Relaxed structures from a DFT study of self-trapped holes (a peroxide at charge +2) in amorphous In-Ga-Zn oxide (In:Ga:Zn = 2:1:2)

They can include metastable forms and reference structures, such as a clean host or a free molecule. Learned potentials proposed many of the starting structures, and made any amorphous part.

A periodic cell (Ga14In28O91Zn28, charge +2), relaxed in r2SCAN:
161
Lattice="12.712 0 0 0 12.712 0 0 0 12.712" pbc="T T T"
O 2.6 2.589 0.049
In 6.564 3.375 0.037
Ga 1.82 4.301 0.029
In 0.01 12.31 0.04
O 7.99 7.436 0.165
In 8.964 5.605 0.329
O 8.003 1.9 0.613
O 10.556 0.493 0.675
O 10.015 3.584 0.739
O 0.336 5.599 0.715
Zn 6.161 7.832 0.675
Zn 11.867 3.896 0.805
Zn 3.519 6.385 0.831
O 9.594 9.811 0.782
O 5.234 2.014 1.039
In 1.213 8.842 1.001
O 7.366 11.707 1.06
O 5.359 6.199 1.213
Zn 3.917 11.143 1.458
O 10.348 6.7 1.611
Ga 10.595 8.53 1.577
Zn 6.503 0.611 1.716
O 7.449 4.541 1.733
O 2.714 4.761 1.661
O 0.327 0.501 1.865
Zn 3.786 3.092 1.904
O 5.264 9.212 1.916
O 2.515 10.113 2.214
Zn 8.307 10.327 2.247
In 8.752 2.958 2.405
O 1.756 7.409 2.524
O 12.158 9.093 2.532
O 12.617 3.482 2.597
In 11.167 0.204 2.733
Ga 6.121 5.541 2.74
Ga 0.989 1.968 2.802
In 1.06 5.355 2.844
O 6.454 9.458 2.809
O 4.912 12.199 2.753
O 2.748 1.929 3.021
O 9.56 11.681 3.158
O 7.262 1.64 3.331
O 5.105 4.013 3.344
O 9.46 8.927 3.338
Zn 10.48 6.167 3.448
In 3.469 8.473 3.373
O 9.995 1.636 3.725
O 9.707 4.383 3.698
Zn 1.48 10.74 3.733
Ga 0.266 8.028 3.837
Ga 5.665 10.881 3.787
O 4.584 6.823 3.921
Zn 3.614 0.495 3.967
O 12.324 6.332 4.003
O 7.182 6.324 4.097
O 12.346 11.552 4.134
Ga 5.94 2.59 4.267
O 0.091 1.609 4.426
In 10.681 10.261 4.432
Zn 3.854 5.087 4.535
Zn 8.296 7.972 4.472
In 8.476 0.258 4.581
In 11.198 3.147 4.58
O 2.04 4.715 4.568
O 1.692 8.944 4.645
O 4.365 9.937 4.627
O 7.101 11.392 4.705
O 2.284 12.115 4.865
O 4.883 1.379 5.087
Ga 0.633 0.06 5.25
O 9.723 6.684 5.304
In 8.33 4.976 5.365
O 11.915 8.746 5.502
O 6.838 3.503 5.56
In 5.755 7.159 5.699
Zn 1.553 3.585 5.878
O 9.592 11.376 5.869
O 7.296 8.673 6.041
O 9.564 3.499 6.267
O 12.283 3.655 6.27
O 4.537 5.418 6.351
Ga 10.845 7.588 6.465
Zn 1.027 8.696 6.463
O 7.706 0.641 6.559
In 3.843 10.21 6.593
Zn 5.724 0.662 6.661
In 7.5 10.789 6.661
O 12.629 0.004 6.907
O 7.292 5.923 7.029
O 4.494 8.233 6.994
O 1.79 2.218 7.1
Zn 10.639 12.368 7.061
In 5.822 4.05 7.305
O 5.415 11.445 7.263
Zn 8.616 2.151 7.413
O 1.936 10.154 7.397
O 9.733 8.622 7.495
In 10.75 4.543 7.558
O 1.59 7.374 7.706
Zn 7.988 7.663 7.657
In 12.509 2.068 7.806
O 11.507 6.486 7.793
O 4.882 2.115 7.866
O 10.416 1.398 8.002
In 3.648 6.572 7.96
Ga 3.116 1.636 8.207
O 2.861 12.556 8.431
O 7.366 3.129 8.603
O 8.237 10.703 8.585
In 0.892 11.676 8.559
O 2.565 4.919 8.696
In 0.658 5.776 8.718
O 11.059 11.36 8.688
Ga 9.929 9.925 8.786
O 12.267 3.924 8.984
O 5.412 5.174 9.119
Zn 2.108 8.984 9.094
O 9.624 4.992 9.226
Zn 4.518 11.744 9.15
O 0.123 0.812 9.531
Zn 6.163 1.911 9.522
In 7.539 5.116 9.594
O 8.07 7.276 9.599
Zn 10.146 6.891 9.73
O 3.406 7.646 9.771
O 0.558 9.954 9.777
In 10.728 0.406 9.943
Zn 7.608 11.989 9.919
O 5.878 0.088 10.011
O 2.925 2.28 9.957
O 3.519 10.338 10.066
In 3.9 4.165 10.179
O 10.387 8.871 10.289
Zn 10.969 4.085 10.554
O 0.415 6.695 10.586
O 8.912 0.411 10.996
In 1.13 2.002 10.966
O 10.791 2.255 11.049
Zn 4.297 8.795 11.004
O 5.312 2.787 11.111
Zn 2.229 6.929 11.108
Ga 12.023 9.703 11.137
In 8.049 8.619 11.216
O 7.897 10.644 11.302
O 10.579 5.833 11.516
Zn 2.525 11.151 11.451
O 11.278 11.428 11.487
O 7.744 4.606 11.594
O 3.048 5.265 11.728
O 1.782 0.207 11.783
O 0.273 3.604 11.887
O 5.921 9.014 11.851
In 4.051 1.254 12.066
Ga 12.127 6.573 12.146
Ga 9.611 1.891 12.394
O 0.944 10.456 12.445
Zn 6.178 10.938 12.362
O 4.362 11.866 12.455
O 2.875 8.007 12.628
O 12.023 8.381 12.59
In 9.275 11.643 12.561

A periodic cell (Ga14In28O91Zn28, charge +2), relaxed in HSE06:
161
Lattice="12.712 0 0 0 12.712 0 0 0 12.712" pbc="T T T"
In 6.597 3.398 0.032
Ga 1.828 4.238 0.002
O 7.966 7.455 0.145
In 12.62 12.312 0.07
In 8.962 5.634 0.336
O 8.002 1.909 0.603
O 10.525 0.466 0.661
O 10.009 3.569 0.746
O 0.348 5.563 0.685
Zn 11.867 3.869 0.784
Zn 3.48 6.361 0.837
Zn 6.163 7.833 0.763
O 9.681 9.883 0.845
In 1.211 8.815 1.016
O 5.275 2.089 1.069
O 7.405 11.718 1.064
O 5.317 6.212 1.272
Zn 3.833 11.261 1.442
O 2.697 4.699 1.625
O 10.306 6.716 1.621
Ga 10.639 8.53 1.552
Zn 6.515 0.619 1.726
O 7.453 4.554 1.727
O 0.248 0.5 1.887
Zn 3.819 3.111 1.97
O 5.354 9.186 2.026
O 2.533 10.109 2.193
Zn 8.342 10.344 2.256
In 8.752 2.967 2.398
O 1.82 7.378 2.508
O 12.213 9.056 2.501
O 12.617 3.47 2.577
In 11.095 0.183 2.716
Ga 0.976 1.955 2.777
In 1.07 5.335 2.814
Ga 6.119 5.52 2.755
O 4.919 12.205 2.758
O 2.739 1.855 2.917
O 6.503 9.479 2.895
O 9.511 11.702 3.229
O 7.277 1.667 3.344
O 5.103 4.024 3.388
Zn 10.484 6.155 3.44
In 3.49 8.493 3.385
O 9.501 8.941 3.359
O 10.002 1.631 3.737
O 9.7 4.368 3.702
Zn 1.468 10.73 3.714
Ga 0.276 8.013 3.828
Ga 5.655 10.9 3.807
Zn 3.612 0.505 3.973
O 12.343 6.321 3.959
O 4.563 6.854 3.998
O 7.171 6.321 4.093
O 12.299 11.568 4.118
Ga 5.951 2.598 4.29
Zn 8.286 7.978 4.439
O 0.178 1.681 4.462
O 2.055 4.615 4.493
In 10.66 10.273 4.471
In 8.45 0.276 4.616
In 11.182 3.138 4.573
Zn 3.829 5.129 4.598
O 1.693 8.934 4.618
O 4.343 9.971 4.645
O 7.024 11.473 4.789
O 2.244 12.129 4.812
O 4.887 1.382 5.088
Ga 0.606 0.068 5.212
O 9.709 6.688 5.269
In 8.325 4.989 5.362
O 11.927 8.755 5.47
O 6.834 3.529 5.573
Zn 1.472 3.429 5.725
In 5.773 7.152 5.726
O 9.569 11.35 5.906
O 7.315 8.676 6.039
O 9.554 3.54 6.284
O 12.252 3.601 6.254
O 4.54 5.433 6.399
Ga 10.874 7.563 6.403
Zn 1.057 8.698 6.444
O 7.727 0.689 6.571
In 3.892 10.188 6.626
Zn 5.744 0.642 6.655
In 7.497 10.757 6.674
O 12.617 0.017 6.872
O 7.287 5.942 7.012
O 4.545 8.238 7.033
O 1.784 2.22 7.104
Zn 10.63 12.371 7.071
In 5.827 4.057 7.316
O 5.43 11.431 7.299
Zn 8.637 2.182 7.428
O 1.959 10.173 7.379
In 10.766 4.57 7.539
O 11.686 6.403 7.541
O 9.798 8.534 7.528
Zn 8.027 7.653 7.642
O 1.641 7.423 7.729
In 12.509 2.084 7.811
O 4.899 2.123 7.852
O 10.424 1.395 8.01
In 3.688 6.597 8.009
Ga 3.128 1.646 8.179
O 2.862 12.569 8.433
In 0.893 11.713 8.487
O 7.384 3.159 8.615
O 8.276 10.643 8.576
O 2.587 4.978 8.75
In 0.681 5.785 8.665
O 11.102 11.338 8.664
Ga 9.983 9.893 8.766
O 12.257 3.946 8.957
O 5.435 5.159 9.138
Zn 2.143 9.004 9.068
O 9.65 5.117 9.19
Zn 4.506 11.765 9.199
O 0.124 0.829 9.507
Zn 6.169 1.919 9.511
In 7.559 5.112 9.593
O 8.022 7.29 9.608
O 3.428 7.676 9.798
In 10.743 0.401 9.935
O 2.945 2.293 9.915
Zn 10.089 6.945 9.872
O 0.687 10.091 9.886
Zn 7.622 11.947 9.892
O 5.92 0.092 9.975
O 3.513 10.371 10.126
In 3.916 4.151 10.181
O 10.517 8.865 10.241
Zn 10.986 4.088 10.526
O 0.411 6.664 10.549
O 8.922 0.36 10.966
In 1.196 1.949 10.96
O 10.719 2.267 11.015
O 5.346 2.796 11.117
Zn 2.239 6.856 11.056
In 7.785 8.588 11.178
Zn 4.159 8.838 11.15
Ga 12.03 9.714 11.166
Zn 2.176 11.084 11.242
O 7.846 10.597 11.299
O 10.584 5.803 11.547
O 11.242 11.433 11.45
O 7.75 4.647 11.597
O 3.058 5.228 11.732
O 1.642 0.133 11.793
O 0.283 3.526 11.886
O 5.827 9.029 11.945
In 4.154 1.281 12.109
Ga 12.154 6.545 12.122
Ga 9.604 1.882 12.392
Zn 6.168 10.973 12.403
O 0.791 10.428 12.522
In 9.256 11.606 12.509
O 4.452 11.978 12.513
O 2.82 7.979 12.6
O 12.011 8.329 12.591
O 2.615 2.526 12.664

A periodic cell (Ga14In28O91Zn28), relaxed in r2SCAN:
161
Lattice="12.712 0 0 0 12.712 0 0 0 12.712" pbc="T T T"
In 6.617 3.348 0.009
Ga 1.848 4.313 0.031
O 2.549 2.576 0.065
In 12.69 12.243 0.072
In 8.96 5.653 0.349
O 8.046 7.529 0.299
O 8.025 1.876 0.609
O 10.552 0.402 0.684
O 0.381 5.556 0.742
O 10.046 3.524 0.755
Zn 11.889 3.876 0.814
Zn 3.677 6.379 0.802
In 1.188 8.842 0.987
O 9.834 9.909 0.987
O 7.396 11.719 1.006
O 5.255 2.047 1.064
Zn 6.293 8.229 1.189
O 5.482 6.437 1.313
Zn 3.849 11.119 1.434
O 2.795 4.774 1.645
O 10.432 6.618 1.631
O 7.451 4.53 1.719
Ga 10.668 8.452 1.667
Zn 6.442 0.56 1.763
O 0.296 0.414 1.926
O 4.831 9.47 1.939
Zn 3.809 3.102 1.986
O 2.287 10.26 2.18
Zn 8.399 10.423 2.197
In 8.759 2.953 2.408
O 1.746 7.401 2.517
O 12.679 3.413 2.579
O 12.248 9.092 2.563
In 11.131 0.101 2.746
O 5 12.091 2.745
Ga 1.038 1.895 2.787
In 1.122 5.319 2.847
Ga 6.154 5.553 2.757
O 2.807 1.741 2.908
O 7.141 9.178 2.871
In 3.43 8.528 3.222
O 7.27 1.631 3.338
O 9.581 11.563 3.268
O 5.129 4.029 3.363
Ga 5.8 10.464 3.417
Zn 10.494 6.258 3.595
O 9.888 8.437 3.635
O 10.019 1.57 3.727
O 9.696 4.393 3.688
Zn 1.331 10.731 3.725
Zn 3.729 0.351 3.915
O 4.492 6.827 3.879
Ga 0.338 7.997 3.856
O 12.402 6.301 4.012
O 7.186 6.307 4.161
Zn 8.074 8.11 4.193
O 12.318 11.575 4.247
Ga 5.941 2.587 4.272
O 0.324 1.657 4.529
O 2.139 4.521 4.489
In 8.396 0.166 4.579
In 11.147 3.124 4.596
Zn 3.889 5.12 4.628
In 10.705 10.152 4.557
O 6.959 11.341 4.635
O 1.756 8.957 4.657
O 4.644 9.622 4.655
O 2.383 11.985 4.942
O 4.831 1.413 5.077
Ga 0.742 0.045 5.316
In 8.327 4.953 5.408
O 6.825 3.484 5.581
In 5.513 7.537 5.557
O 12.019 8.696 5.599
Zn 1.487 3.313 5.675
O 10.071 6.21 5.713
O 9.547 11.312 5.895
O 7.297 8.588 6.031
O 12.28 3.658 6.233
O 9.582 3.399 6.256
O 4.674 5.587 6.367
In 3.752 10.353 6.391
O 7.671 0.608 6.539
Zn 1.121 8.647 6.497
Zn 5.694 0.674 6.634
Ga 10.937 7.573 6.585
In 7.403 10.739 6.599
O 12.622 12.697 6.917
Zn 10.626 12.322 7.049
O 1.766 2.155 7.115
O 4.414 8.389 7.104
O 5.348 11.471 7.217
In 5.856 4.088 7.323
O 7.53 5.687 7.278
Zn 8.623 2.114 7.404
In 10.74 4.691 7.423
O 9.703 8.619 7.427
O 1.945 10.178 7.386
Zn 8.018 7.548 7.592
O 1.676 7.345 7.748
In 12.463 2.088 7.804
O 4.862 2.13 7.873
O 10.405 1.335 8.002
In 3.748 6.607 8.035
O 11.577 6.583 8.026
Ga 3.102 1.627 8.234
O 8.186 10.637 8.529
O 2.857 12.544 8.48
O 7.372 3.043 8.623
In 0.879 11.664 8.56
O 2.641 4.928 8.725
In 0.718 5.739 8.743
O 11.025 11.312 8.674
Ga 9.887 9.871 8.779
O 12.279 3.918 8.927
O 5.446 5.162 9.147
Zn 2.245 9.022 9.082
Zn 4.523 11.678 9.119
O 9.713 4.932 9.217
O 0.116 0.805 9.521
Zn 6.162 1.834 9.508
In 7.634 5.065 9.525
O 8.117 7.252 9.597
O 0.616 9.93 9.74
Zn 10.228 6.873 9.76
In 10.732 0.363 9.929
O 3.481 7.654 9.85
Zn 7.624 11.898 9.894
O 5.906 0.007 9.98
O 2.915 2.27 9.986
O 3.555 10.321 10.138
In 3.945 4.133 10.184
O 10.497 8.841 10.228
Zn 10.999 4.04 10.506
O 0.455 6.606 10.638
O 8.916 0.333 10.976
In 1.1 1.994 10.973
O 10.812 2.202 11.065
O 5.335 2.735 11.114
Zn 2.259 6.884 11.105
Ga 12.065 9.658 11.087
In 7.786 8.47 11.23
Zn 4.215 8.795 11.239
O 7.921 10.52 11.278
Zn 2.507 11.201 11.428
O 11.289 11.387 11.444
O 10.591 5.791 11.542
O 7.745 4.655 11.587
O 1.707 0.204 11.821
O 3.13 5.243 11.752
O 0.28 3.633 11.856
O 5.877 9.039 12.04
In 4.035 1.286 12.123
Ga 12.138 6.525 12.18
Zn 6.16 10.985 12.339
Ga 9.649 1.844 12.427
O 0.919 10.415 12.366
O 4.343 11.93 12.449
In 9.318 11.532 12.475
O 2.856 7.971 12.643
O 12.042 8.335 12.593

A periodic cell (Ga14In28O91Zn28, charge +1, net moment 1 μB), relaxed in r2SCAN:
161
Lattice="12.712 0 0 0 12.712 0 0 0 12.712" pbc="T T T"
O 2.471 2.564 0.008
In 6.577 3.366 0.001
Ga 1.804 4.312 0.015
In 12.622 12.338 0.035
O 7.944 7.552 0.335
In 8.898 5.674 0.373
O 10.536 0.472 0.649
O 7.995 1.897 0.592
O 0.358 5.572 0.727
O 10.008 3.564 0.762
Zn 11.855 3.901 0.828
Zn 3.621 6.38 0.76
O 9.782 9.924 0.847
In 1.164 8.841 0.998
O 5.229 2.077 1.071
O 7.398 11.703 1.064
Zn 6.254 8.245 1.209
O 5.411 6.472 1.326
Zn 3.842 11.16 1.402
O 2.764 4.765 1.623
O 10.351 6.699 1.621
Ga 10.657 8.529 1.601
Zn 6.43 0.57 1.749
O 7.408 4.56 1.726
O 0.284 0.484 1.883
Zn 3.824 3.145 2.02
O 4.834 9.454 1.963
O 2.361 10.225 2.182
Zn 8.452 10.335 2.243
In 8.721 2.969 2.405
O 1.713 7.405 2.526
O 12.234 9.114 2.538
O 12.661 3.447 2.582
In 11.127 0.189 2.712
Ga 1.046 1.936 2.751
In 1.111 5.338 2.849
Ga 6.095 5.58 2.763
O 4.978 12.087 2.751
O 2.812 1.756 2.877
O 7.042 9.139 2.881
O 9.573 11.665 3.209
O 7.245 1.653 3.331
In 3.387 8.513 3.279
O 5.1 4.053 3.392
O 9.699 8.832 3.393
Zn 10.465 6.195 3.469
Ga 5.782 10.512 3.466
O 10.008 1.617 3.734
O 9.679 4.386 3.692
Zn 1.353 10.745 3.705
Ga 0.278 8.011 3.849
Zn 3.724 0.382 3.913
O 4.444 6.842 3.907
O 12.341 6.305 3.994
O 7.094 6.339 4.165
O 12.351 11.628 4.183
Ga 5.936 2.613 4.287
Zn 8.183 8.035 4.275
O 0.352 1.687 4.494
O 2.118 4.553 4.497
In 10.721 10.268 4.5
In 8.392 0.195 4.551
In 11.157 3.147 4.58
O 6.995 11.334 4.617
Zn 3.866 5.141 4.682
O 1.705 8.971 4.651
O 4.609 9.657 4.661
O 2.393 11.992 4.93
O 4.827 1.43 5.079
Ga 0.758 0.078 5.283
O 9.664 6.701 5.255
In 8.301 5.021 5.399
In 5.518 7.579 5.549
O 11.95 8.74 5.506
Zn 1.473 3.294 5.637
O 6.834 3.511 5.588
O 9.545 11.339 5.876
O 7.3 8.624 6.055
O 12.266 3.588 6.241
O 9.556 3.498 6.261
O 4.697 5.627 6.383
Ga 10.849 7.537 6.392
In 3.722 10.397 6.409
O 7.665 0.63 6.513
Zn 1.048 8.666 6.482
Zn 5.685 0.69 6.642
In 7.401 10.764 6.599
O 12.607 0.014 6.867
Zn 10.609 12.359 7.03
O 1.788 2.138 7.072
O 4.398 8.428 7.096
O 5.351 11.488 7.21
In 5.861 4.113 7.332
O 7.571 5.711 7.315
Zn 8.593 2.138 7.372
O 1.884 10.201 7.368
O 11.711 6.361 7.482
O 9.772 8.494 7.527
In 10.743 4.541 7.557
Zn 8.005 7.585 7.625
In 12.5 2.066 7.792
O 1.663 7.444 7.787
O 4.875 2.153 7.869
O 10.389 1.371 7.975
In 3.761 6.649 8.043
Ga 3.115 1.627 8.207
O 2.845 12.542 8.446
O 8.252 10.647 8.504
In 0.832 11.69 8.514
O 7.391 3.079 8.635
In 0.701 5.763 8.634
O 11.091 11.314 8.624
O 2.628 4.974 8.684
Ga 9.948 9.872 8.742
O 12.297 3.906 8.954
Zn 2.259 9.046 9.049
Zn 4.505 11.709 9.143
O 5.436 5.179 9.152
O 9.758 5.097 9.283
O 0.089 0.818 9.512
Zn 6.163 1.869 9.517
In 7.63 5.093 9.536
O 8.042 7.303 9.658
Zn 7.618 11.908 9.839
O 5.913 0.033 9.937
In 10.698 0.393 9.907
O 2.885 2.299 9.936
Zn 10.089 6.962 9.928
O 3.484 7.673 9.866
O 0.721 10.062 9.887
In 3.912 4.15 10.158
O 10.55 8.87 10.219
O 3.55 10.343 10.154
Zn 11.065 4.102 10.582
O 0.385 6.597 10.561
O 8.875 0.352 10.937
In 1.098 2.008 10.955
O 10.732 2.254 11.015
Zn 2.199 6.885 11.04
O 5.293 2.75 11.112
Ga 12.041 9.722 11.14
Zn 2.222 11.113 11.243
In 7.677 8.525 11.268
Zn 4.158 8.83 11.274
O 7.829 10.565 11.27
O 11.236 11.45 11.405
O 7.714 4.683 11.593
O 10.549 5.826 11.615
O 3.066 5.253 11.723
O 1.683 0.179 11.77
O 0.212 3.633 11.848
In 4.004 1.291 12.137
O 5.804 9.075 12.12
Ga 12.138 6.542 12.154
Zn 6.152 11.057 12.34
Ga 9.614 1.905 12.405
O 0.787 10.458 12.474
In 9.244 11.603 12.477
O 4.41 11.987 12.487
O 2.781 7.971 12.61
O 12.021 8.336 12.593

A periodic cell (Ga14In28O91Zn28), relaxed in r2SCAN:
161
Lattice="12.712 0 0 0 12.712 0 0 0 12.712" pbc="T T T"
O 2.5 2.579 0.041
In 6.602 3.348 0.012
Ga 1.822 4.317 0.028
In 12.687 12.262 0.043
O 8.01 7.531 0.317
In 8.931 5.663 0.376
O 8.015 1.878 0.603
O 10.544 0.429 0.655
O 0.378 5.56 0.737
O 10.036 3.532 0.769
Zn 11.875 3.894 0.846
Zn 3.652 6.381 0.781
O 9.833 9.927 0.915
In 1.194 8.854 0.978
O 7.397 11.696 1.036
O 5.244 2.053 1.072
Zn 6.283 8.222 1.24
O 5.454 6.426 1.308
Zn 3.861 11.121 1.44
O 2.787 4.766 1.637
O 10.42 6.662 1.616
O 7.437 4.533 1.732
Ga 10.674 8.504 1.661
Zn 6.443 0.549 1.769
O 0.285 0.446 1.889
Zn 3.821 3.123 2.016
O 4.832 9.468 1.952
O 2.297 10.264 2.174
Zn 8.44 10.338 2.228
In 8.747 2.949 2.414
O 1.745 7.397 2.515
O 12.289 9.105 2.516
O 12.686 3.424 2.594
In 11.123 0.136 2.711
Ga 1.053 1.897 2.762
Ga 6.118 5.557 2.763
O 5.012 12.085 2.751
O 2.821 1.729 2.883
In 1.134 5.332 2.86
O 7.139 9.133 2.932
In 3.419 8.533 3.228
O 9.566 11.618 3.238
O 7.263 1.636 3.34
O 5.115 4.027 3.385
Ga 5.82 10.449 3.421
Zn 10.485 6.219 3.5
O 9.847 8.682 3.47
O 10.025 1.585 3.736
O 9.709 4.371 3.69
Zn 1.334 10.732 3.714
Ga 0.322 8.009 3.84
Zn 3.745 0.35 3.912
O 4.457 6.827 3.883
O 12.377 6.307 4.005
O 7.121 6.308 4.168
O 12.335 11.611 4.215
Ga 5.946 2.593 4.288
Zn 8.19 8.04 4.251
O 0.368 1.657 4.512
O 2.137 4.526 4.504
In 10.722 10.226 4.534
In 8.389 0.165 4.569
In 11.175 3.122 4.581
O 6.949 11.351 4.648
Zn 3.884 5.131 4.666
O 1.744 8.961 4.653
O 4.647 9.621 4.658
O 2.402 11.977 4.936
O 4.83 1.42 5.086
Ga 0.767 0.047 5.31
O 9.721 6.614 5.329
In 8.322 4.991 5.4
In 5.534 7.565 5.52
O 11.992 8.723 5.538
Zn 1.491 3.268 5.644
O 6.848 3.486 5.589
O 9.545 11.314 5.896
O 7.321 8.587 6.061
O 12.285 3.568 6.245
O 9.579 3.467 6.264
O 4.715 5.602 6.372
Ga 10.887 7.522 6.418
In 3.748 10.355 6.387
O 7.679 0.626 6.529
Zn 1.079 8.66 6.489
Zn 5.7 0.666 6.635
In 7.394 10.719 6.595
O 12.63 12.679 6.904
Zn 10.622 12.331 7.046
O 1.802 2.113 7.084
O 4.44 8.4 7.094
O 5.351 11.469 7.216
In 5.879 4.094 7.333
O 7.586 5.667 7.321
Zn 8.616 2.121 7.384
O 1.934 10.188 7.369
O 11.722 6.357 7.548
O 9.782 8.486 7.521
In 10.766 4.528 7.551
Zn 8.024 7.545 7.615
In 12.515 2.036 7.803
O 1.694 7.403 7.764
O 4.888 2.133 7.879
O 10.415 1.355 7.983
In 3.774 6.63 8.025
Ga 3.13 1.619 8.228
O 8.208 10.595 8.511
O 2.863 12.541 8.493
O 7.404 3.049 8.645
In 0.729 5.739 8.646
In 0.885 11.655 8.561
O 2.654 4.943 8.677
O 11.025 11.31 8.661
Ga 9.917 9.845 8.762
O 12.321 3.875 8.96
Zn 2.249 9.02 9.069
Zn 4.529 11.67 9.122
O 5.457 5.157 9.154
O 9.776 5.052 9.286
O 0.11 0.788 9.533
Zn 6.176 1.838 9.522
In 7.649 5.063 9.541
O 8.055 7.262 9.644
O 0.619 9.927 9.739
In 10.716 0.368 9.921
Zn 10.105 6.927 9.921
O 3.488 7.641 9.855
Zn 7.625 11.871 9.861
O 5.92 0.004 9.952
O 2.896 2.296 9.957
O 3.552 10.312 10.133
In 3.934 4.143 10.167
O 10.515 8.839 10.237
Zn 11.086 4.077 10.588
O 0.408 6.558 10.574
O 8.895 0.322 10.947
In 1.101 2.007 10.965
O 10.757 2.226 11.029
O 5.314 2.733 11.119
Zn 2.213 6.872 11.055
Ga 12.073 9.677 11.092
In 7.7 8.486 11.264
Zn 4.187 8.786 11.25
O 7.875 10.527 11.278
Zn 2.513 11.208 11.421
O 11.283 11.403 11.429
O 7.744 4.651 11.598
O 10.579 5.801 11.612
O 3.089 5.241 11.729
O 1.723 0.214 11.805
O 0.231 3.627 11.86
In 4.012 1.295 12.147
O 5.827 9.05 12.084
Ga 12.152 6.538 12.169
Ga 9.638 1.87 12.42
O 0.921 10.434 12.362
Zn 6.15 10.997 12.361
In 9.281 11.557 12.473
O 4.338 11.939 12.451
O 2.814 7.95 12.611
O 12.069 8.342 12.564

A periodic cell (Ga14In28O91Zn28, charge +1, net moment 1 μB), relaxed in HSE06:
161
Lattice="12.712 0 0 0 12.712 0 0 0 12.712" pbc="T T T"
Ga 1.818 4.288 0.008
In 12.604 12.315 0.052
In 8.924 5.672 0.346
O 7.968 7.515 0.26
O 8.008 1.904 0.588
O 10.528 0.451 0.65
O 0.372 5.565 0.701
O 10.022 3.547 0.764
Zn 11.872 3.888 0.805
Zn 3.609 6.369 0.775
O 9.771 9.928 0.86
In 1.164 8.828 0.996
O 7.409 11.725 1.05
O 5.263 2.116 1.092
Zn 6.271 8.158 1.16
O 5.396 6.427 1.359
Zn 3.834 11.214 1.437
O 2.754 4.746 1.615
O 10.327 6.701 1.632
Ga 10.627 8.526 1.611
O 7.436 4.552 1.715
Zn 6.452 0.583 1.76
O 0.252 0.474 1.888
Zn 3.828 3.15 2.049
O 4.854 9.446 2.008
O 2.382 10.2 2.175
Zn 8.419 10.355 2.237
In 8.737 2.966 2.396
O 12.688 3.453 2.547
O 1.721 7.404 2.523
O 12.218 9.09 2.52
In 11.099 0.179 2.708
Ga 1.023 1.928 2.744
In 1.112 5.333 2.835
Ga 6.132 5.535 2.756
O 4.977 12.114 2.78
O 2.789 1.758 2.86
O 6.937 9.191 2.856
O 9.544 11.679 3.226
O 7.265 1.665 3.342
In 3.369 8.524 3.321
O 5.113 4.051 3.41
O 9.639 8.868 3.388
Zn 10.477 6.154 3.463
Ga 5.752 10.567 3.536
O 10.004 1.61 3.733
O 9.673 4.361 3.708
Zn 1.352 10.75 3.694
Ga 0.264 8.007 3.831
Zn 3.695 0.415 3.939
O 12.349 6.301 3.974
O 4.412 6.877 3.959
O 7.088 6.329 4.163
O 12.31 11.616 4.165
Ga 5.955 2.614 4.302
Zn 8.183 8.019 4.295
O 0.305 1.695 4.478
O 2.117 4.552 4.482
In 10.689 10.268 4.496
In 8.389 0.2 4.567
In 11.118 3.12 4.615
O 1.673 8.972 4.636
Zn 3.86 5.152 4.687
O 4.566 9.698 4.686
O 6.99 11.351 4.664
O 2.331 12.035 4.879
O 4.849 1.429 5.082
O 9.665 6.692 5.247
Ga 0.702 0.079 5.252
In 8.3 5.025 5.411
O 11.928 8.743 5.49
Zn 1.437 3.302 5.617
O 6.833 3.532 5.595
In 5.531 7.536 5.567
O 9.545 11.336 5.886
O 7.287 8.617 6.051
O 12.246 3.571 6.24
O 9.557 3.522 6.281
O 4.689 5.617 6.403
Ga 10.847 7.534 6.38
O 7.685 0.657 6.511
Zn 1.04 8.69 6.471
In 3.78 10.345 6.485
Zn 5.704 0.683 6.646
In 7.418 10.749 6.611
O 12.611 0.016 6.864
Zn 10.613 12.358 7.044
O 1.781 2.167 7.071
O 4.445 8.4 7.116
O 5.374 11.477 7.232
In 5.866 4.117 7.34
O 7.556 5.721 7.307
Zn 8.608 2.15 7.394
O 11.731 6.354 7.443
O 1.914 10.21 7.362
O 9.779 8.485 7.525
In 10.755 4.555 7.559
Zn 8.008 7.588 7.633
In 12.507 2.075 7.8
O 1.663 7.458 7.772
O 4.88 2.161 7.858
O 10.406 1.377 7.985
In 3.75 6.652 8.049
Ga 3.116 1.65 8.184
O 2.853 12.569 8.446
O 8.254 10.625 8.502
In 0.862 11.716 8.494
O 7.391 3.093 8.638
In 0.701 5.784 8.627
O 11.079 11.32 8.634
O 2.623 5.01 8.71
Ga 9.956 9.866 8.738
O 12.296 3.926 8.937
Zn 2.235 9.05 9.056
O 5.442 5.161 9.161
Zn 4.502 11.738 9.174
O 9.754 5.108 9.268
O 0.102 0.828 9.501
Zn 6.151 1.886 9.517
In 7.633 5.093 9.533
O 8.036 7.301 9.658
Zn 7.63 11.896 9.846
O 5.936 0.043 9.925
In 10.72 0.392 9.911
O 2.887 2.33 9.9
Zn 10.078 6.964 9.948
O 3.474 7.69 9.854
O 0.718 10.101 9.877
In 3.914 4.151 10.159
O 10.576 8.866 10.2
O 3.536 10.366 10.167
O 0.408 6.602 10.546
Zn 11.067 4.088 10.563
O 8.904 0.329 10.933
In 1.145 1.984 10.952
O 10.724 2.248 11.012
Zn 2.227 6.861 11.041
O 5.304 2.756 11.126
Ga 12.044 9.721 11.139
In 7.643 8.524 11.248
Zn 2.175 11.116 11.23
Zn 4.142 8.843 11.269
O 7.836 10.549 11.27
O 11.239 11.442 11.413
O 7.732 4.673 11.583
O 10.578 5.808 11.608
O 3.08 5.235 11.726
O 1.627 0.165 11.781
O 0.247 3.592 11.846
Ga 12.162 6.541 12.134
O 5.794 9.075 12.107
In 4.074 1.314 12.184
Ga 9.627 1.888 12.408
Zn 6.16 11.039 12.363
O 0.775 10.442 12.486
In 9.249 11.584 12.463
O 4.435 12.024 12.524
O 2.781 7.961 12.614
O 12.032 8.326 12.576
O 2.516 2.548 12.682
In 6.61 3.369 12.706
